Relaxed structures from a DFT study of BCl3 adsorbed on fluorinated α-Al2O3(0001), with 15.3 bridging F per nm²

They can include metastable forms and reference structures, such as a clean host or a free molecule. Learned potentials proposed many of the starting structures, and made any amorphous part.

A slab (Al42BCl3F42O42), relaxed in r2SCAN+rVV10 with the first 28 atoms held:
130
Lattice="12.5758 0 0 -6.2879 10.891 0 0 0 27" pbc="T T F"
F 10.91 0.639 5
F 1.387 1.123 5.001
F 3.873 1.349 5.001
F 6.419 2.195 5.001
F 9.472 2.679 5
F -0.618 2.905 5
F 1.928 3.751 5
F 4.981 4.235 5
F 7.466 4.461 5
F -2.563 5.307 5
F 0.489 5.791 5
F 2.975 6.017 5
F 5.521 6.863 5
F -4.002 7.347 5
F -1.516 7.573 5
F 1.03 8.419 5.001
F 4.082 8.903 5
F 6.568 9.129 5
F -3.462 9.975 5
F -0.409 10.459 5
F 2.077 10.684 5
Al 5.391 1.038 5.824
Al 0.899 2.593 5.824
Al 8.984 4.149 5.824
Al 4.492 5.705 5.824
Al 0.001 7.261 5.824
Al -4.49 8.817 5.824
Al 3.594 10.373 5.824
Al 2.696 0.519 6.153
Al 10.78 2.075 6.152
Al 6.289 3.631 6.153
Al 1.797 5.186 6.152
Al -2.694 6.742 6.152
Al 5.391 8.298 6.152
Al 0.899 9.854 6.152
O 4.28 0.076 7.066
O 6.779 0.556 7.066
O 9.605 0.924 7.066
O -0.212 1.632 7.066
O 2.287 2.112 7.066
O 5.113 2.48 7.066
O 7.873 3.188 7.066
O 10.371 3.668 7.065
O 0.622 4.036 7.065
O 3.382 4.744 7.066
O 5.88 5.224 7.066
O 8.707 5.592 7.065
O -1.11 6.3 7.066
O 1.389 6.779 7.066
O 4.215 7.147 7.066
O 6.975 7.856 7.066
O -3.103 8.336 7.066
O -0.276 8.703 7.066
O 2.483 9.412 7.066
O 4.982 9.891 7.066
O -4.767 10.259 7.066
Al 0.001 0 7.881
Al 8.086 1.556 7.881
Al 3.594 3.112 7.881
Al -0.897 4.668 7.881
Al 7.187 6.224 7.881
Al 2.696 7.779 7.881
Al -1.796 9.335 7.881
Al 5.391 1.037 8.425
Al 0.899 2.594 8.425
Al 8.984 4.149 8.425
Al 4.492 5.705 8.426
Al 0.001 7.26 8.425
Al -4.491 8.816 8.426
Al 3.594 10.372 8.426
O 8.362 0.113 9.242
O 11.188 0.482 9.242
O 1.112 0.961 9.24
O 3.87 1.669 9.241
O 6.697 2.038 9.241
O 9.198 2.516 9.24
O -0.621 3.224 9.242
O 2.206 3.595 9.24
O 4.706 4.073 9.242
O 7.463 4.781 9.24
O -2.285 5.15 9.242
O 0.214 5.629 9.242
O 2.972 6.336 9.242
O 5.799 6.706 9.242
O 8.299 7.185 9.242
O -1.52 7.892 9.24
O 1.308 8.261 9.24
O 3.808 8.741 9.242
O 6.565 9.448 9.242
O -3.184 9.818 9.242
O -0.684 10.296 9.241
Al 2.695 0.519 10.16
Al 10.78 2.074 10.163
Al 6.29 3.631 10.16
Al 1.798 5.186 10.163
Al -2.694 6.742 10.163
Al 5.391 8.298 10.163
Al 0.899 9.853 10.16
Al 0.001 0 10.476
Al 8.086 1.556 10.476
Al 3.594 3.112 10.476
Al -0.897 4.668 10.476
Al 7.187 6.223 10.476
Al 2.696 7.78 10.476
Al -1.796 9.335 10.476
F 7.051 0.402 11.309
F 9.599 1.243 11.311
F -0.485 1.468 11.31
F 2.558 1.958 11.302
F 5.11 2.793 11.309
F 7.605 3.03 11.302
F -1.926 3.513 11.31
F 0.617 4.354 11.31
F 3.108 4.579 11.311
F 6.158 5.067 11.31
F 8.701 5.91 11.31
F -1.383 6.136 11.31
F 1.667 6.625 11.31
F 4.21 7.466 11.311
F 6.701 7.691 11.311
F -2.824 8.181 11.311
F -0.278 9.014 11.302
F 2.209 9.249 11.31
F 5.261 9.736 11.311
F -4.771 10.578 11.31
F -2.277 10.808 11.309
B 5.401 1.031 14.296
Cl 3.777 1.654 14.302
Cl 6.754 2.126 14.303
Cl -0.615 10.204 14.302

A slab (Al42BCl3F42O42), relaxed in r2SCAN+rVV10 with the first 28 atoms held:
130
Lattice="12.5758 0 0 -6.2879 10.891 0 0 0 27" pbc="T T F"
F 10.91 0.639 5
F 1.387 1.123 5.001
F 3.873 1.349 5.001
F 6.419 2.195 5.001
F 9.472 2.679 5
F -0.618 2.905 5
F 1.928 3.751 5
F 4.981 4.235 5
F 7.466 4.461 5
F -2.563 5.307 5
F 0.489 5.791 5
F 2.975 6.017 5
F 5.521 6.863 5
F -4.002 7.347 5
F -1.516 7.573 5
F 1.03 8.419 5.001
F 4.082 8.903 5
F 6.568 9.129 5
F -3.462 9.975 5
F -0.409 10.459 5
F 2.077 10.684 5
Al 5.391 1.038 5.824
Al 0.899 2.593 5.824
Al 8.984 4.149 5.824
Al 4.492 5.705 5.824
Al 0.001 7.261 5.824
Al -4.49 8.817 5.824
Al 3.594 10.373 5.824
Al 2.696 0.519 6.153
Al 10.78 2.075 6.152
Al 6.289 3.631 6.153
Al 1.797 5.186 6.152
Al -2.694 6.742 6.152
Al 5.39 8.298 6.152
Al 0.899 9.854 6.153
O 4.28 0.076 7.066
O 6.779 0.556 7.066
O 9.605 0.924 7.066
O -0.212 1.632 7.065
O 2.287 2.112 7.066
O 5.114 2.48 7.066
O 7.873 3.188 7.066
O 10.371 3.668 7.066
O 0.622 4.036 7.066
O 3.381 4.744 7.066
O 5.88 5.224 7.066
O 8.706 5.591 7.066
O -1.11 6.3 7.066
O 1.389 6.779 7.066
O 4.215 7.147 7.066
O 6.975 7.855 7.066
O -3.103 8.335 7.065
O -0.276 8.703 7.066
O 2.483 9.412 7.066
O 4.982 9.891 7.066
O -4.768 10.259 7.066
Al 0 0 7.881
Al 8.086 1.556 7.881
Al 3.594 3.112 7.881
Al -0.898 4.668 7.881
Al 7.187 6.223 7.881
Al 2.696 7.779 7.882
Al -1.796 9.335 7.881
Al 5.392 1.037 8.425
Al 0.899 2.595 8.425
Al 8.983 4.149 8.425
Al 4.492 5.705 8.426
Al 0.001 7.261 8.426
Al -4.491 8.816 8.425
Al 3.594 10.372 8.426
O 8.361 0.113 9.242
O 11.188 0.482 9.242
O 1.112 0.961 9.239
O 3.871 1.669 9.239
O 6.697 2.038 9.242
O 9.197 2.517 9.242
O -0.621 3.225 9.241
O 2.206 3.594 9.242
O 4.706 4.073 9.242
O 7.463 4.78 9.242
O -2.286 5.15 9.242
O 0.214 5.629 9.242
O 2.972 6.336 9.242
O 5.799 6.706 9.242
O 8.299 7.184 9.241
O -1.519 7.892 9.242
O 1.307 8.262 9.242
O 3.807 8.741 9.243
O 6.565 9.448 9.242
O -3.183 9.817 9.239
O -0.684 10.296 9.242
Al 2.696 0.519 10.15
Al 10.78 2.075 10.162
Al 6.289 3.631 10.162
Al 1.798 5.186 10.164
Al -2.694 6.742 10.162
Al 5.391 8.298 10.164
Al 0.899 9.854 10.164
Al 0 0 10.477
Al 8.085 1.556 10.477
Al 3.594 3.112 10.477
Al -0.897 4.668 10.477
Al 7.187 6.224 10.477
Al 2.696 7.779 10.477
Al -1.796 9.335 10.477
F 7.056 0.402 11.311
F 9.6 1.243 11.311
F -0.484 1.47 11.308
F 2.561 1.954 11.304
F 5.109 2.797 11.309
F 7.6 3.025 11.311
F -1.926 3.513 11.311
F 0.617 4.353 11.311
F 3.108 4.579 11.312
F 6.158 5.068 11.311
F 8.702 5.91 11.311
F -1.384 6.136 11.311
F 1.667 6.624 11.311
F 4.21 7.466 11.311
F 6.702 7.692 11.311
F -2.827 8.18 11.308
F -0.282 9.023 11.312
F 2.209 9.248 11.311
F 5.261 9.737 11.312
F -4.768 10.576 11.304
F -2.282 10.808 11.304
B 2.688 0.511 14.288
Cl 1.105 1.233 14.29
Cl 4.105 1.522 14.293
Cl -3.433 9.67 14.29

A slab (Al42BCl3F42O42), relaxed in r2SCAN+rVV10 with the first 28 atoms held:
130
Lattice="12.5758 0 0 -6.2879 10.891 0 0 0 27" pbc="T T F"
F 10.91 0.639 5
F 1.387 1.123 5.001
F 3.873 1.349 5.001
F 6.419 2.195 5.001
F 9.472 2.679 5
F -0.618 2.905 5
F 1.928 3.751 5
F 4.981 4.235 5
F 7.466 4.461 5
F -2.563 5.307 5
F 0.489 5.791 5
F 2.975 6.017 5
F 5.521 6.863 5
F -4.002 7.347 5
F -1.516 7.573 5
F 1.03 8.419 5.001
F 4.082 8.903 5
F 6.568 9.129 5
F -3.462 9.975 5
F -0.409 10.459 5
F 2.077 10.684 5
Al 5.391 1.038 5.824
Al 0.899 2.593 5.824
Al 8.984 4.149 5.824
Al 4.492 5.705 5.824
Al 0.001 7.261 5.824
Al -4.49 8.817 5.824
Al 3.594 10.373 5.824
Al 2.696 0.519 6.153
Al 10.78 2.075 6.152
Al 6.289 3.631 6.152
Al 1.797 5.186 6.152
Al -2.694 6.742 6.152
Al 5.391 8.298 6.152
Al 0.899 9.854 6.152
O 4.28 0.076 7.066
O 6.778 0.556 7.066
O 9.605 0.924 7.066
O -0.212 1.632 7.066
O 2.287 2.112 7.066
O 5.113 2.48 7.066
O 7.873 3.188 7.066
O 10.372 3.668 7.066
O 0.622 4.036 7.066
O 3.381 4.744 7.065
O 5.88 5.224 7.066
O 8.707 5.592 7.066
O -1.11 6.3 7.066
O 1.389 6.78 7.066
O 4.215 7.147 7.065
O 6.975 7.856 7.066
O -3.103 8.335 7.066
O -0.276 8.703 7.066
O 2.483 9.412 7.066
O 4.982 9.892 7.066
O -4.767 10.259 7.066
Al 0.001 0 7.881
Al 8.085 1.556 7.88
Al 3.594 3.112 7.88
Al -0.897 4.668 7.881
Al 7.187 6.224 7.881
Al 2.696 7.78 7.88
Al -1.796 9.335 7.881
Al 5.39 1.036 8.425
Al 0.899 2.593 8.425
Al 8.984 4.149 8.425
Al 4.492 5.705 8.425
Al 0.001 7.261 8.426
Al -4.491 8.816 8.425
Al 3.594 10.373 8.425
O 8.362 0.113 9.241
O 11.188 0.483 9.241
O 1.112 0.961 9.241
O 3.871 1.668 9.242
O 6.697 2.038 9.24
O 9.198 2.517 9.24
O -0.621 3.224 9.242
O 2.206 3.594 9.241
O 4.706 4.072 9.24
O 7.464 4.781 9.24
O -2.285 5.15 9.242
O 0.215 5.629 9.242
O 2.972 6.337 9.241
O 5.799 6.706 9.241
O 8.299 7.185 9.242
O -1.52 7.892 9.242
O 1.307 8.262 9.242
O 3.807 8.741 9.24
O 6.565 9.448 9.241
O -3.184 9.817 9.242
O -0.684 10.296 9.242
Al 2.695 0.518 10.162
Al 10.78 2.075 10.162
Al 6.29 3.63 10.155
Al 1.798 5.187 10.162
Al -2.694 6.742 10.164
Al 5.39 8.299 10.162
Al 0.899 9.854 10.163
Al 0.001 0 10.476
Al 8.086 1.556 10.475
Al 3.593 3.11 10.476
Al -0.896 4.668 10.477
Al 7.187 6.224 10.477
Al 2.694 7.78 10.475
Al -1.796 9.335 10.477
F 7.056 0.403 11.31
F 9.6 1.243 11.31
F -0.485 1.469 11.31
F 2.562 1.956 11.307
F 5.111 2.8 11.309
F 7.602 3.028 11.304
F -1.926 3.513 11.31
F 0.619 4.354 11.31
F 3.113 4.583 11.306
F 6.154 5.067 11.306
F 8.701 5.909 11.311
F -1.383 6.136 11.311
F 1.668 6.624 11.311
F 4.21 7.468 11.308
F 6.699 7.692 11.311
F -2.825 8.18 11.311
F -0.281 9.022 11.311
F 2.21 9.249 11.31
F 5.259 9.737 11.31
F -4.773 10.577 11.31
F -2.282 10.804 11.31
Cl 4.566 5.953 14.172
Cl 3.652 3.084 14.309
B 4.938 4.259 14.298
Cl 6.593 3.737 14.419

A slab (Al42BCl3F42O42), relaxed in r2SCAN+rVV10 with the first 28 atoms held:
130
Lattice="12.5758 0 0 -6.2879 10.891 0 0 0 27" pbc="T T F"
F 10.91 0.639 5
F 1.387 1.123 5.001
F 3.873 1.349 5.001
F 6.419 2.195 5.001
F 9.472 2.679 5
F -0.618 2.905 5
F 1.928 3.751 5
F 4.981 4.235 5
F 7.466 4.461 5
F -2.563 5.307 5
F 0.489 5.791 5
F 2.975 6.017 5
F 5.521 6.863 5
F -4.002 7.347 5
F -1.516 7.573 5
F 1.03 8.419 5.001
F 4.082 8.903 5
F 6.568 9.129 5
F -3.462 9.975 5
F -0.409 10.459 5
F 2.077 10.684 5
Al 5.391 1.038 5.824
Al 0.899 2.593 5.824
Al 8.984 4.149 5.824
Al 4.492 5.705 5.824
Al 0.001 7.261 5.824
Al -4.49 8.817 5.824
Al 3.594 10.373 5.824
Al 2.696 0.519 6.153
Al 10.78 2.075 6.152
Al 6.289 3.631 6.153
Al 1.797 5.186 6.152
Al -2.694 6.742 6.152
Al 5.391 8.298 6.152
Al 0.899 9.854 6.153
O 4.28 0.076 7.066
O 6.779 0.556 7.066
O 9.605 0.924 7.066
O -0.212 1.632 7.066
O 2.287 2.112 7.065
O 5.114 2.48 7.066
O 7.873 3.188 7.066
O 10.371 3.668 7.065
O 0.622 4.035 7.065
O 3.382 4.744 7.065
O 5.88 5.224 7.066
O 8.706 5.591 7.065
O -1.11 6.3 7.065
O 1.389 6.779 7.066
O 4.215 7.147 7.065
O 6.975 7.856 7.065
O -3.103 8.335 7.065
O -0.276 8.703 7.066
O 2.483 9.412 7.066
O 4.981 9.891 7.066
O -4.768 10.259 7.066
Al 0 0 7.881
Al 8.085 1.556 7.882
Al 3.594 3.111 7.88
Al -0.898 4.668 7.88
Al 7.187 6.224 7.881
Al 2.696 7.78 7.881
Al -1.796 9.335 7.881
Al 5.391 1.037 8.425
Al 0.898 2.592 8.425
Al 8.983 4.149 8.425
Al 4.493 5.705 8.425
Al 0 7.261 8.425
Al -4.491 8.817 8.425
Al 3.594 10.372 8.426
O 8.362 0.112 9.242
O 11.188 0.482 9.242
O 1.112 0.96 9.241
O 3.87 1.668 9.24
O 6.697 2.038 9.242
O 9.197 2.517 9.242
O -0.621 3.225 9.242
O 2.206 3.594 9.239
O 4.705 4.073 9.242
O 7.463 4.78 9.242
O -2.286 5.15 9.241
O 0.214 5.628 9.239
O 2.972 6.336 9.24
O 5.799 6.706 9.242
O 8.298 7.184 9.241
O -1.52 7.892 9.24
O 1.307 8.261 9.242
O 3.807 8.74 9.243
O 6.564 9.447 9.242
O -3.184 9.817 9.241
O -0.684 10.296 9.242
Al 2.695 0.517 10.161
Al 10.78 2.075 10.165
Al 6.288 3.63 10.164
Al 1.798 5.186 10.153
Al -2.695 6.743 10.16
Al 5.39 8.297 10.164
Al 0.899 9.854 10.164
Al 0 0 10.477
Al 8.085 1.556 10.477
Al 3.594 3.11 10.476
Al -0.9 4.669 10.476
Al 7.187 6.223 10.476
Al 2.694 7.779 10.477
Al -1.796 9.335 10.476
F 7.056 0.401 11.311
F 9.6 1.243 11.311
F -0.484 1.469 11.311
F 2.563 1.955 11.305
F 5.108 2.798 11.31
F 7.599 3.025 11.311
F -1.926 3.514 11.312
F 0.62 4.353 11.306
F 3.105 4.579 11.308
F 6.158 5.069 11.311
F 8.702 5.91 11.31
F -1.382 6.141 11.304
F 1.662 6.622 11.306
F 4.209 7.464 11.312
F 6.701 7.691 11.311
F -2.826 8.181 11.309
F -0.282 9.021 11.31
F 2.209 9.247 11.311
F 5.259 9.735 11.311
F -4.773 10.577 11.311
F -2.282 10.804 11.31
Cl 1.494 2.988 14.242
B 1.312 4.714 14.342
Cl -0.277 5.426 14.354
Cl 2.719 5.734 14.439
